Relaxed structures: Pna21 BiInO3(010) on C2/m BaBiO3(10-1)

1 cell of BiInO3(010) on 1 of BaBiO3(10-1), with [100] along [010]; the film is strained by +4.0% and +2.7% in the plane and −2.5% along its normal. The learned potential PET-MAD placed the film on the substrate, for up to three pairs of terminations. DFT then relaxed up to 6 Å on each side of the interface, with the rest of the substrate held and the rest of the film rigid, and the same atoms of each slab alone.

The interface (16 Ba, 30 Bi, 14 In and 90 O atoms), relaxed in r2SCAN+rVV10:
150
Lattice="6.1331 0 0 0 8.6556 0 0 0 56" pbc="T T F"
O 1.49 0.097 6.508
O 5.371 4.506 6.529
Bi 3.507 4.467 7.345
O 3.311 2.231 7.468
Ba 0.278 2.336 7.464
Ba 0.275 6.613 7.559
Bi 3.131 0.16 7.685
O 3.291 6.722 7.777
O 5.064 0.221 8.517
O 1.375 4.226 9.114
O 4.391 4.359 9.304
O 2.088 0.281 9.465
O 0.04 6.57 10.261
Bi 0.064 0.116 10.641
Ba 3.066 2.462 10.607
Bi 6.121 4.487 10.613
Ba 3.079 6.559 10.628
O 6.054 2.412 10.988
O 1.487 4.775 12.111
O 4.646 4.775 12.111
O 1.579 8.407 12.246
O 4.554 8.407 12.246
O 3.067 2.17 13.275
Bi 3.067 0.09 13.727
Bi 3.067 4.418 13.727
Ba 0 6.59 13.687
Ba 0 2.246 13.768
O 3.067 6.667 14.179
O 1.579 0.429 15.208
O 4.554 0.429 15.208
O 1.487 4.061 15.344
O 4.646 4.061 15.344
O 0 6.479 16.373
Bi 0 0.072 16.825
Ba 3.067 2.245 16.784
Bi 0 4.4 16.825
Ba 3.067 6.555 16.866
O 0 2.321 17.277
O 1.487 4.739 18.306
O 4.646 4.739 18.306
O 1.579 8.371 18.442
O 4.554 8.371 18.442
O 3.067 2.133 19.471
Bi 3.067 0.054 19.923
Bi 3.067 4.382 19.923
Ba 0 6.554 19.882
Ba 0 2.209 19.964
O 3.067 6.63 20.375
O 1.579 0.393 21.404
O 4.554 0.393 21.404
O 1.487 4.025 21.539
O 4.646 4.025 21.539
O 0 6.443 22.568
Bi 0 0.036 23.021
Ba 3.067 2.209 22.98
Bi 0 4.364 23.021
Ba 3.067 6.519 23.061
O 0 2.285 23.473
O 1.487 4.702 24.502
O 4.646 4.702 24.502
O 1.579 8.335 24.637
O 4.554 8.335 24.637
O 3.032 2.093 25.655
Bi 3.068 0.007 26.106
Bi 3.029 4.32 26.077
Ba 0 6.588 26.077
Ba 0.006 2.152 26.2
O 3.117 6.548 26.348
O 1.591 0.229 27.539
O 4.669 0.362 27.47
O 1.324 4.13 27.786
O 4.554 3.882 28.043
O 5.829 6.476 28.671
Ba 2.999 6.292 28.964
Ba 2.925 2.051 29.114
Bi 6.059 4.414 29.402
Bi 5.784 8.485 29.405
O 3.727 8.377 30.061
O 0.535 2.521 30.184
O 1.373 5.303 30.64
O 4.71 5.101 30.939
O 4.197 1.957 31.534
O 5.961 8.15 31.732
In 0.065 2.025 32.248
In 0.137 6.092 32.233
Bi 3.728 0.023 32.272
Bi 2.805 4.203 32.325
O 0.55 3.964 33.009
O 2.244 6.179 33.058
O 1.845 1.279 33.237
O 5.004 1.192 33.968
O 5.182 6.128 34.053
O 3.451 3.92 34.427
Bi 0.513 0 34.945
In 3.15 1.868 34.943
Bi 5.822 4.295 35.046
In 3.163 6.233 34.971
O 2.893 8.295 35.547
O 1.135 1.873 35.856
O 1.334 5.558 36.008
O 4.409 5.564 36.64
O 4.191 1.902 36.808
O 5.938 8.299 37.097
Bi 3.569 0.009 37.686
In 0.102 1.909 37.719
Bi 2.755 4.337 37.711
In 0.092 6.237 37.676
O 0.392 3.971 38.298
O 2.136 6.233 38.586
O 1.922 1.238 38.752
O 4.985 1.236 39.377
O 5.199 6.231 39.548
O 3.457 3.972 39.837
In 3.167 1.911 40.414
Bi 5.82 4.336 40.425
Bi 0.502 0.007 40.451
In 3.157 6.238 40.461
O 2.868 8.303 41.036
O 1.124 1.907 41.323
O 1.34 5.561 41.495
O 4.409 5.564 42.119
O 4.191 1.902 42.287
O 5.938 8.299 42.576
Bi 3.569 0.009 43.165
In 0.102 1.909 43.198
Bi 2.755 4.337 43.19
In 0.092 6.237 43.155
O 0.392 3.971 43.777
O 2.136 6.233 44.065
O 1.922 1.238 44.23
O 4.905 1.234 44.85
O 5.197 6.234 45.042
O 3.487 3.938 45.278
Bi 0.432 8.636 45.83
Bi 5.777 4.235 45.86
In 3.158 6.297 45.941
In 3.104 1.914 45.959
O 0.982 1.975 46.579
O 2.692 8.336 46.66
O 1.432 5.437 46.916
O 4.191 5.687 47.675
O 5.763 8.348 47.831
O 4.011 1.938 47.923
In 6.074 1.955 48.448
In 6.032 6.316 48.377
Bi 3.051 0.055 48.811
O 0.223 4.048 48.822
Bi 2.353 4.584 48.791
O 1.681 6.481 49.435
O 1.556 1.276 49.489

The strained slab of Pna21 BiInO3(010) alone (14 Bi, 14 In and 42 O atoms), relaxed in r2SCAN+rVV10:
70
Lattice="6.1331 0 0 0 8.6556 0 0 0 32" pbc="T T F"
O 4.644 2.156 7.009
O 4.768 5.596 6.951
Bi 3.276 4.381 7.64
O 6.098 8.379 7.602
Bi 3.98 0.264 7.655
In 0.247 6.287 7.992
In 0.295 1.995 8.066
O 2.309 6.261 8.523
O 0.55 4.026 8.604
O 2.138 1.371 8.759
O 4.903 1.119 9.525
O 3.624 4.013 9.779
O 5.329 6.302 9.847
In 3.168 1.968 10.497
In 3.221 6.246 10.479
Bi 5.896 4.319 10.604
Bi 0.551 8.566 10.592
O 2.837 8.275 11.157
O 1.126 1.899 11.393
O 1.413 5.574 11.578
O 4.403 5.57 12.203
O 4.186 1.908 12.37
O 5.933 8.305 12.66
Bi 3.564 0.014 13.249
In 0.087 6.243 13.238
In 0.096 1.915 13.282
Bi 2.75 4.343 13.273
O 0.387 3.976 13.861
O 2.131 6.239 14.149
O 1.917 1.244 14.314
O 4.979 1.242 14.94
O 5.194 6.237 15.111
O 3.452 3.978 15.399
Bi 0.497 0.013 16.014
In 3.162 1.917 15.977
Bi 5.815 4.342 15.988
In 3.152 6.244 16.024
O 2.862 8.308 16.599
O 1.119 1.913 16.885
O 1.335 5.567 17.057
O 4.403 5.57 17.682
O 4.186 1.908 17.849
O 5.933 8.305 18.139
Bi 3.564 0.014 18.728
In 0.087 6.243 18.717
In 0.096 1.915 18.761
Bi 2.75 4.343 18.752
O 0.387 3.976 19.34
O 2.131 6.239 19.628
O 1.917 1.244 19.793
O 4.9 1.24 20.413
O 5.192 6.24 20.605
O 3.482 3.943 20.841
Bi 5.771 4.241 21.423
Bi 0.426 8.642 21.393
In 3.099 1.92 21.522
In 3.153 6.303 21.503
O 0.977 1.981 22.142
O 2.687 8.342 22.223
O 1.427 5.443 22.479
O 4.186 5.693 23.238
O 5.757 8.354 23.394
O 4.006 1.944 23.485
In 6.027 6.322 23.939
In 6.068 1.961 24.011
Bi 3.046 0.061 24.374
O 0.218 4.053 24.384
Bi 2.348 4.59 24.353
O 1.675 6.487 24.998
O 1.551 1.282 25.052

The interface (16 Ba, 30 Bi, 14 In and 90 O atoms), relaxed in r2SCAN+rVV10:
150
Lattice="6.1331 0 0 0 8.6556 0 0 0 57.6" pbc="T T F"
O 1.368 4.57 7.138
O 4.737 4.576 7.132
Bi 3.058 0.149 8.235
Ba 6.117 2.633 8.225
Bi 3.056 4.475 8.215
O 3.075 2.362 8.319
Ba 6.12 6.391 8.284
O 3.054 6.538 8.727
O 1.523 0.304 9.614
O 4.564 0.287 9.65
O 1.545 4.189 9.943
O 4.594 4.196 9.944
O 0.002 6.518 10.955
Ba 3.062 2.281 11.221
Bi 6.129 0.086 11.316
Bi 0 4.454 11.385
Ba 3.065 6.551 11.366
O 6.13 2.384 11.724
O 1.487 4.775 12.831
O 4.646 4.775 12.831
O 1.579 8.407 12.967
O 4.554 8.407 12.967
O 3.067 2.17 13.996
Bi 3.067 0.09 14.448
Bi 3.067 4.418 14.448
Ba 0 6.59 14.407
Ba 0 2.246 14.489
O 3.067 6.667 14.9
O 1.579 0.429 15.929
O 4.554 0.429 15.929
O 1.487 4.061 16.064
O 4.646 4.061 16.064
O 0 6.479 17.094
Bi 0 0.072 17.546
Ba 3.067 2.245 17.505
Bi 0 4.4 17.546
Ba 3.067 6.555 17.586
O 0 2.321 17.998
O 1.487 4.739 19.027
O 4.646 4.739 19.027
O 1.579 8.371 19.162
O 4.554 8.371 19.162
O 3.067 2.133 20.191
Bi 3.067 0.054 20.643
Bi 3.067 4.382 20.643
Ba 0 6.554 20.603
Ba 0 2.209 20.684
O 3.067 6.63 21.096
O 1.579 0.393 22.125
O 4.554 0.393 22.125
O 1.487 4.025 22.26
O 4.646 4.025 22.26
O 0 6.443 23.289
Bi 0 0.036 23.741
Ba 3.067 2.209 23.7
Bi 0 4.364 23.741
Ba 3.067 6.519 23.782
O 0 2.285 24.193
O 1.487 4.702 25.222
O 4.646 4.702 25.222
O 1.579 8.335 25.358
O 4.554 8.335 25.358
O 2.922 2.03 26.561
Ba 6.132 6.544 26.777
Bi 3.087 8.612 26.843
Ba 0.056 2.187 26.936
Bi 3.065 4.372 26.854
O 3.14 6.539 27.179
O 4.781 0.299 28.098
O 1.623 8.63 28.442
O 4.571 3.97 28.547
O 1.43 4.325 28.462
O 5.649 6.525 29.33
O 0.27 2.013 29.849
Bi 6.059 8.586 29.843
Bi 6.07 4.37 29.905
Ba 2.946 2.18 29.986
Ba 3.019 6.521 30.043
O 4.301 0.196 30.843
O 1.036 7.649 31.291
O 3.201 4.162 31.96
O 2.151 1.34 32.663
O 3.58 7.152 32.682
Bi 4.199 0.569 33.074
Bi 4.847 5.197 33.144
In 1.704 3.303 33.278
In 1.591 7.493 33.318
O 5.713 3.203 33.896
O 1.268 5.437 33.906
O 6.021 8.19 34.3
O 2.941 8.329 34.94
O 2.756 3.296 35.096
O 4.436 5.512 35.233
Bi 1.283 0.849 35.944
In 4.79 3.227 35.876
In 4.763 7.583 35.907
Bi 2.079 5.173 35.965
O 5.06 1.195 36.534
O 0.672 7.598 36.833
O 0.459 3.919 36.94
O 3.546 3.916 37.598
O 3.763 7.578 37.766
O 2.017 1.18 38.055
Bi 4.386 0.815 38.644
In 1.729 3.242 38.634
Bi 5.199 5.142 38.669
In 1.72 7.571 38.677
O 1.429 5.509 39.256
O 5.819 3.247 39.544
O 6.032 8.241 39.71
O 2.97 8.243 40.336
O 2.755 3.248 40.506
O 4.497 5.507 40.795
Bi 1.319 0.816 41.409
In 4.797 3.241 41.419
Bi 2.135 5.143 41.383
In 4.787 7.569 41.372
O 5.087 1.177 41.994
O 0.698 7.573 42.281
O 0.482 3.918 42.453
O 3.546 3.916 43.077
O 3.763 7.578 43.245
O 2.017 1.18 43.534
Bi 4.386 0.815 44.123
In 1.729 3.242 44.113
Bi 5.199 5.142 44.148
In 1.72 7.571 44.156
O 1.429 5.509 44.735
O 5.819 3.247 45.023
O 6.032 8.241 45.189
O 3.049 8.245 45.808
O 2.758 3.246 46
O 4.467 5.542 46.236
Bi 1.39 0.843 46.788
Bi 2.178 5.244 46.818
In 4.797 3.182 46.899
In 4.851 7.565 46.917
O 0.84 7.504 47.538
O 5.263 1.143 47.619
O 0.39 4.043 47.874
O 3.764 3.792 48.633
O 2.192 1.131 48.789
O 3.943 7.541 48.881
In 1.923 3.163 49.335
In 1.881 7.524 49.407
Bi 5.601 4.895 49.749
Bi 4.903 0.769 49.769
O 1.599 5.432 49.78
O 0.141 2.998 50.393
O 0.265 8.203 50.447
